Relaxed structures: Cmcm SnSe(111) on F-43m ScPdSb(110)

3 cells of SnSe(111) on 4 of ScPdSb(110), with [11-2] along [1-1-2]; the film is strained by +4.5% and −0.5% in the plane and −0.6% along its normal. The learned potential PET-MAD placed the film on the substrate, for up to three pairs of terminations. DFT then relaxed up to 6 Å on each side of the interface, with the rest of the substrate held and the rest of the film rigid, and the same atoms of each slab alone.

The interface (40 Pd, 40 Sb, 40 Sc, 48 Se and 48 Sn atoms), relaxed in r2SCAN+rVV10:
216
Lattice="4.4745 6.3279 0 -13.4235 6.3279 0 0 0 57.6" pbc="T T F"
Sb -11.178 6.231 7.045
Sb -6.704 6.231 7.045
Sb -2.229 6.231 7.045
Sb 2.245 6.231 7.045
Pd 0.005 1.503 7.31
Sc -2.232 3.106 7.33
Pd -8.944 7.831 7.31
Pd -4.469 7.831 7.31
Pd 0.005 7.831 7.31
Sc -11.181 9.434 7.33
Sc -6.707 9.434 7.33
Sc -2.232 9.434 7.33
Sb -4.473 3.171 9.431
Sb 0.001 3.171 9.431
Sc -8.946 6.318 9.404
Sc -4.472 6.318 9.404
Sc 0.003 6.318 9.404
Sb -8.948 9.499 9.431
Sb -4.473 9.499 9.431
Sc -8.946 12.646 9.404
Pd -6.712 4.744 9.467
Pd -2.237 4.744 9.467
Pd 2.237 4.744 9.467
Pd -6.712 11.072 9.467
Pd 0 1.582 11.672
Sc -6.712 3.164 11.672
Sc -2.237 3.164 11.672
Sc 2.237 3.164 11.672
Sb -11.186 6.328 11.672
Sb -6.712 6.328 11.672
Sb -2.237 6.328 11.672
Sb 2.237 6.328 11.672
Pd -8.949 7.91 11.672
Pd -4.475 7.91 11.672
Pd 0 7.91 11.672
Sc -6.712 9.492 11.672
Sc 0 0 13.909
Sb -4.475 3.164 13.909
Sb 0 3.164 13.909
Pd -6.712 4.746 13.909
Pd -2.237 4.746 13.909
Pd 2.237 4.746 13.909
Sc -8.949 6.328 13.909
Sc -4.475 6.328 13.909
Sc 0 6.328 13.909
Sb -8.949 9.492 13.909
Sb -4.475 9.492 13.909
Pd -6.712 11.074 13.909
Pd 0 1.582 16.146
Sc -6.712 3.164 16.146
Sc -2.237 3.164 16.146
Sc 2.237 3.164 16.146
Sb -11.186 6.328 16.146
Sb -6.712 6.328 16.146
Sb -2.237 6.328 16.146
Sb 2.237 6.328 16.146
Pd -8.949 7.91 16.146
Pd -4.475 7.91 16.146
Pd 0 7.91 16.146
Sc -6.712 9.492 16.146
Sc 0 0 18.384
Sb -4.475 3.164 18.384
Sb 0 3.164 18.384
Pd -6.712 4.746 18.384
Pd -2.237 4.746 18.384
Pd 2.237 4.746 18.384
Sc -8.949 6.328 18.384
Sc -4.475 6.328 18.384
Sc 0 6.328 18.384
Sb -8.949 9.492 18.384
Sb -4.475 9.492 18.384
Pd -6.712 11.074 18.384
Pd 0 1.582 20.621
Sc -6.712 3.164 20.621
Sc -2.237 3.164 20.621
Sc 2.237 3.164 20.621
Sb -11.186 6.328 20.621
Sb -6.712 6.328 20.621
Sb -2.237 6.328 20.621
Sb 2.237 6.328 20.621
Pd -8.949 7.91 20.621
Pd -4.475 7.91 20.621
Pd 0 7.91 20.621
Sc -6.712 9.492 20.621
Sb -4.467 3.164 22.831
Pd -6.706 4.747 22.828
Sc -4.464 6.315 22.844
Sc -0.008 6.298 22.835
Sb -8.934 9.502 22.845
Sb -4.47 9.491 22.834
Sb -0.001 3.153 22.866
Pd -2.231 4.737 22.871
Pd 2.244 4.741 22.86
Sc -8.934 6.328 22.854
Pd -6.698 11.097 22.861
Sc -8.94 12.65 22.861
Sb -6.659 6.337 25.05
Pd 0.01 7.843 24.973
Pd -8.911 7.905 25.043
Pd -4.467 7.876 25.029
Sc -2.231 9.473 25.044
Pd 0.014 1.555 25.074
Sb -2.288 6.305 25.147
Sb 2.263 6.33 25.098
Sb -11.149 6.362 25.11
Sc -11.177 9.486 25.105
Sc -6.658 9.511 25.088
Sc -2.254 3.197 25.157
Pd -6.627 4.697 27.146
Sb -4.504 3.039 27.242
Sc -0.043 6.304 27.193
Sb -4.427 9.502 27.213
Sb -8.895 9.552 27.237
Sb -0.021 3.151 27.295
Pd 2.238 4.778 27.302
Sc -8.775 6.333 27.27
Pd -6.59 11.15 27.289
Pd -2.358 4.797 27.437
Sc -13.377 6.315 27.366
Sc -4.651 6.59 27.64
Se -6.999 6.242 29.292
Se -1.105 5.962 29.606
Sn 1.784 5.584 29.813
Sn -10.505 5.78 29.844
Sn -7.546 8.867 29.768
Sn -3.926 4.207 29.86
Se -13.166 6.211 30.043
Sn 0.183 2.591 30.22
Se -4.169 7.923 30.31
Se -2.52 1.946 30.569
Se -10.193 8.351 30.574
Sn -1.633 8.437 30.597
Se -10.118 5.059 32.53
Se 1.823 5.139 32.656
Sn -7.094 4.796 32.777
Sn -1.149 4.807 32.806
Se -4.136 4.953 32.85
Sn -8.619 11.142 32.807
Sn -4.276 7.663 33.092
Se -7.145 7.4 33.304
Se -1.155 7.479 33.258
Sn -10.105 7.734 33.31
Se 0.341 1.114 33.441
Sn -2.607 1.462 33.414
Sn -4.095 3.979 35.534
Sn 1.871 3.979 35.534
Sn -5.587 10.307 35.534
Se -7.079 4.248 35.61
Se -1.113 4.248 35.61
Se -8.57 10.576 35.61
Se -10.066 6.621 36.228
Se -4.1 6.621 36.228
Se 1.866 6.621 36.228
Sn 0.384 0.568 36.283
Sn -7.073 6.896 36.283
Sn -1.107 6.896 36.283
Sn -1.094 3.203 38.423
Sn -8.552 9.531 38.423
Sn -2.586 9.531 38.423
Se -4.078 3.473 38.499
Se 1.888 3.473 38.499
Se -5.57 9.801 38.499
Se -7.065 5.845 39.117
Se -1.099 5.845 39.117
Se -8.557 12.173 39.117
Sn -10.038 6.12 39.172
Sn -4.072 6.12 39.172
Sn 1.894 6.12 39.172
Sn -4.06 2.427 41.312
Sn -11.517 8.755 41.312
Sn -5.551 8.755 41.312
Se -1.077 2.697 41.388
Se -8.535 9.025 41.388
Se -2.569 9.025 41.388
Se -10.031 5.069 42.006
Se -4.065 5.069 42.006
Se 1.901 5.069 42.006
Sn -7.038 5.345 42.061
Sn -1.072 5.345 42.061
Sn -8.529 11.672 42.061
Sn -1.059 1.651 44.201
Sn -8.517 7.979 44.201
Sn -2.55 7.979 44.201
Se -4.043 1.921 44.277
Se -11.5 8.249 44.277
Se -5.534 8.249 44.277
Se -7.03 4.294 44.895
Se -1.064 4.294 44.895
Sn -4.037 4.569 44.95
Sn 1.929 4.569 44.95
Se -8.521 10.622 44.895
Sn -5.528 10.897 44.95
Se -1.115 1.072 47.233
Sn -11.485 7.105 47.213
Sn -5.519 7.105 47.213
Sn 0.447 7.105 47.213
Se -8.572 7.4 47.233
Se -2.606 7.4 47.233
Se -4.117 3.463 47.859
Se 1.849 3.463 47.859
Se -5.608 9.79 47.859
Sn -6.961 3.7 48.006
Sn -0.995 3.7 48.006
Sn -8.452 10.028 48.006
Sn -8.396 6.476 49.863
Sn -2.43 6.476 49.863
Sn 3.536 6.476 49.863
Se -11.616 6.655 50.005
Se -5.649 6.655 50.005
Se 0.316 6.655 50.005
Se -1.173 2.712 50.645
Sn -3.947 2.993 50.612
Sn 2.019 2.993 50.612
Se -8.631 9.04 50.645
Se -2.665 9.04 50.645
Sn -5.439 9.321 50.612

The strained slab of Cmcm SnSe(111) alone (48 Se and 48 Sn atoms), relaxed in r2SCAN+rVV10:
96
Lattice="4.4745 6.3279 0 -13.4235 6.3279 0 0 0 34.56" pbc="T T F"
Sn -9.96 5.63 6.931
Sn -3.994 5.631 6.932
Sn 1.973 5.629 6.932
Se -7.189 5.857 6.873
Se -1.222 5.857 6.873
Se -8.68 12.183 6.873
Se -2.717 1.934 7.524
Se -10.175 8.263 7.524
Se -4.208 8.264 7.524
Sn 0.496 2.069 7.703
Sn -6.96 8.398 7.703
Sn -0.994 8.399 7.703
Sn -7.031 4.79 9.49
Sn -1.066 4.789 9.49
Sn -8.523 11.116 9.49
Se -10.133 5.074 9.67
Se -4.167 5.075 9.67
Se 1.799 5.074 9.671
Se 0.317 1.1 10.323
Sn -2.53 1.442 10.349
Se -7.14 7.429 10.323
Se -1.174 7.428 10.323
Sn -9.988 7.769 10.35
Sn -4.021 7.77 10.35
Sn -4.026 3.954 12.562
Sn 1.94 3.954 12.562
Se -7.01 4.223 12.638
Se -1.044 4.223 12.638
Sn -5.518 10.281 12.562
Se -8.501 10.551 12.638
Se -9.997 6.596 13.257
Se -4.031 6.596 13.257
Se 1.935 6.596 13.257
Sn -12.97 6.871 13.311
Sn -7.004 6.871 13.311
Sn -1.038 6.871 13.311
Sn -1.026 3.178 15.451
Se -4.009 3.448 15.527
Se 1.957 3.448 15.527
Sn -8.483 9.506 15.451
Sn -2.517 9.506 15.451
Se -5.501 9.775 15.527
Se -6.997 5.82 16.146
Se -1.031 5.82 16.146
Se -8.488 12.148 16.146
Sn -9.969 6.095 16.2
Sn -4.003 6.095 16.2
Sn 1.963 6.095 16.2
Sn -3.991 2.402 18.34
Sn -11.448 8.73 18.34
Sn -5.482 8.73 18.34
Se -1.009 2.672 18.416
Se -8.466 9 18.416
Se -2.5 9 18.416
Se -9.962 5.044 19.035
Se -3.996 5.044 19.035
Se 1.97 5.044 19.035
Sn -6.969 5.319 19.089
Sn -1.003 5.319 19.089
Sn -8.46 11.647 19.089
Sn -0.99 1.626 21.229
Sn -8.448 7.954 21.229
Sn -2.482 7.954 21.229
Se -3.974 1.896 21.305
Se -11.431 8.224 21.305
Se -5.465 8.224 21.305
Se -6.961 4.269 21.923
Se -0.995 4.269 21.923
Se -8.453 10.597 21.923
Sn -3.968 4.544 21.978
Sn 1.998 4.544 21.978
Sn -5.46 10.871 21.978
Sn -11.416 7.08 24.241
Sn -5.45 7.08 24.241
Sn 0.516 7.08 24.241
Se -1.046 1.047 24.262
Se -8.503 7.375 24.262
Se -2.537 7.375 24.262
Se -4.048 3.438 24.887
Se 1.918 3.438 24.887
Se -5.539 9.765 24.887
Sn -6.892 3.675 25.034
Sn -0.926 3.675 25.034
Sn -8.383 10.003 25.034
Sn -8.328 6.45 26.892
Sn -2.362 6.45 26.892
Sn 3.605 6.45 26.892
Se -11.547 6.63 27.033
Se -5.581 6.63 27.033
Se 0.385 6.63 27.033
Sn -3.878 2.968 27.64
Sn 2.088 2.968 27.64
Sn -5.37 9.296 27.64
Se -1.104 2.687 27.673
Se -8.562 9.015 27.673
Se -2.596 9.015 27.673
